Relaxed structures: R-3m Bi2Se3(0001) on I4/mcm TlInTe2(100)

4 cells of Bi2Se3(0001) on 1 of TlInTe2(100), with [10-10] along [001]; the film is strained by +2.9% and +0.7% in the plane and −1.7% along its normal. The learned potential PET-MAD placed the film on the substrate, for up to three pairs of terminations. DFT then relaxed up to 6 Å on each side of the interface, with the rest of the substrate held and the rest of the film rigid, and the same atoms of each slab alone.

The interface (24 Bi, 12 In, 36 Se, 24 Te and 12 Tl atoms), relaxed in r2SCAN+rVV10:
108
Lattice="7.2302 0 0 0 8.5344 0 0 0 67.2" pbc="T T F"
Te 7.223 1.565 7.045
Te 3.606 6.982 7.05
In 1.802 0.013 8.516
In 5.417 0.005 8.515
Tl 1.807 4.28 8.769
Tl 5.425 4.254 8.767
Te 3.612 1.517 10.114
Te 7.227 7.028 10.111
Te 7.229 2.722 11.39
Te 3.615 5.811 11.389
Tl 1.808 0 12.919
Tl 5.423 0 12.919
In 1.808 4.267 12.919
In 5.423 4.267 12.919
Te 3.615 2.728 14.458
Te 0 5.806 14.458
Te 0 1.539 15.647
Te 3.615 6.995 15.647
In 1.808 0 17.186
In 5.423 0 17.186
Tl 1.808 4.267 17.186
Tl 5.423 4.267 17.186
Te 3.615 1.539 18.726
Te 0 6.995 18.726
Te 0 2.728 19.915
Te 3.615 5.806 19.915
Tl 1.808 0 21.454
Tl 5.423 0 21.454
In 1.808 4.267 21.454
In 5.423 4.267 21.454
Te 3.615 2.728 22.993
Te 0 5.806 22.993
Te 0 1.539 24.182
Te 3.615 6.995 24.182
In 1.808 0 25.721
In 5.423 0 25.721
Tl 1.808 4.267 25.721
Tl 5.423 4.267 25.721
Te 3.616 1.53 27.266
Te 0.001 7 27.263
Te 7.227 2.708 28.414
Te 3.614 5.816 28.415
Tl 1.831 0.012 29.917
Tl 5.447 8.509 29.915
In 1.812 4.251 29.979
In 5.427 4.27 29.983
Te 3.63 2.728 31.465
Te 0.018 5.792 31.463
Se 2.254 0.976 34.247
Se 5.944 3.155 34.238
Se 2.327 5.309 34.239
Se 5.865 7.488 34.251
Bi 4.721 1.046 35.761
Bi 1.097 3.162 35.763
Bi 4.712 5.298 35.763
Bi 1.105 7.418 35.76
Se 7.146 1.04 37.647
Se 3.531 7.423 37.645
Se 3.545 3.197 37.677
Se 7.16 5.266 37.675
Bi 2.364 1.031 39.568
Bi 5.979 3.165 39.568
Bi 2.364 5.299 39.568
Bi 5.979 7.432 39.568
Se 4.785 1.031 41.089
Se 1.169 3.165 41.089
Se 4.785 5.298 41.089
Se 1.169 7.432 41.089
Se 7.163 1.03 43.809
Se 3.548 3.164 43.809
Se 7.163 5.298 43.809
Se 3.548 7.431 43.809
Bi 2.356 1.031 45.329
Bi 5.971 3.165 45.329
Bi 2.356 5.298 45.329
Bi 5.971 7.432 45.329
Se 4.769 1.03 47.234
Se 1.154 3.164 47.234
Se 4.769 5.298 47.234
Se 1.154 7.431 47.234
Bi 7.184 1.031 49.14
Bi 3.569 3.165 49.14
Bi 7.184 5.299 49.14
Bi 3.569 7.432 49.14
Se 2.374 1.031 50.661
Se 5.99 3.165 50.661
Se 2.374 5.298 50.661
Se 5.99 7.432 50.661
Se 4.753 1.03 53.381
Se 1.138 3.164 53.381
Se 4.753 5.298 53.381
Se 1.138 7.431 53.381
Bi 7.176 1.031 54.901
Bi 3.561 3.165 54.901
Bi 7.176 5.298 54.901
Bi 3.561 7.432 54.901
Se 2.382 1.034 56.787
Se 5.998 3.167 56.787
Se 2.382 5.301 56.787
Se 5.998 7.434 56.787
Bi 4.813 1.037 58.698
Bi 1.198 3.17 58.698
Bi 4.813 5.304 58.698
Bi 1.198 7.438 58.698
Se 0.008 1.038 60.196
Se 3.623 3.171 60.196
Se 0.008 5.305 60.196
Se 3.623 7.439 60.196

The strained slab of R-3m Bi2Se3(0001) alone (24 Bi and 36 Se atoms), relaxed in r2SCAN+rVV10:
60
Lattice="7.2302 0 0 0 8.5344 0 0 0 40.32" pbc="T T F"
Se 2.289 1.028 7.176
Se 5.904 3.162 7.176
Se 2.289 5.295 7.176
Se 5.904 7.429 7.176
Bi 4.715 1.028 8.687
Bi 1.099 3.162 8.687
Bi 4.715 5.295 8.687
Bi 1.099 7.429 8.687
Se 7.149 1.028 10.59
Se 3.534 3.162 10.59
Se 7.149 5.295 10.59
Se 3.534 7.429 10.59
Bi 2.356 1.029 12.493
Bi 5.971 3.163 12.493
Bi 2.356 5.296 12.493
Bi 5.971 7.43 12.493
Se 4.776 1.029 14.015
Se 1.161 3.162 14.015
Se 4.776 5.296 14.015
Se 1.161 7.429 14.015
Se 7.155 1.028 16.735
Se 3.54 3.162 16.735
Se 7.155 5.295 16.735
Se 3.54 7.429 16.735
Bi 2.348 1.029 18.254
Bi 5.963 3.162 18.254
Bi 2.348 5.296 18.254
Bi 5.963 7.429 18.254
Se 4.761 1.028 20.159
Se 1.145 3.161 20.159
Se 4.761 5.295 20.159
Se 1.145 7.429 20.159
Bi 7.176 1.029 22.065
Bi 3.561 3.163 22.065
Bi 7.176 5.296 22.065
Bi 3.561 7.43 22.065
Se 2.366 1.029 23.587
Se 5.981 3.162 23.587
Se 2.366 5.296 23.587
Se 5.981 7.429 23.587
Se 4.745 1.028 26.307
Se 1.129 3.162 26.307
Se 4.745 5.295 26.307
Se 1.129 7.429 26.307
Bi 7.168 1.029 27.826
Bi 3.553 3.162 27.826
Bi 7.168 5.296 27.826
Bi 3.553 7.429 27.826
Se 2.374 1.031 29.712
Se 5.99 3.165 29.712
Se 2.374 5.298 29.712
Se 5.99 7.432 29.712
Bi 4.805 1.034 31.623
Bi 1.19 3.168 31.623
Bi 4.805 5.302 31.623
Bi 1.19 7.435 31.623
Se 0 1.035 33.122
Se 3.615 3.169 33.122
Se 0 5.303 33.122
Se 3.615 7.436 33.122
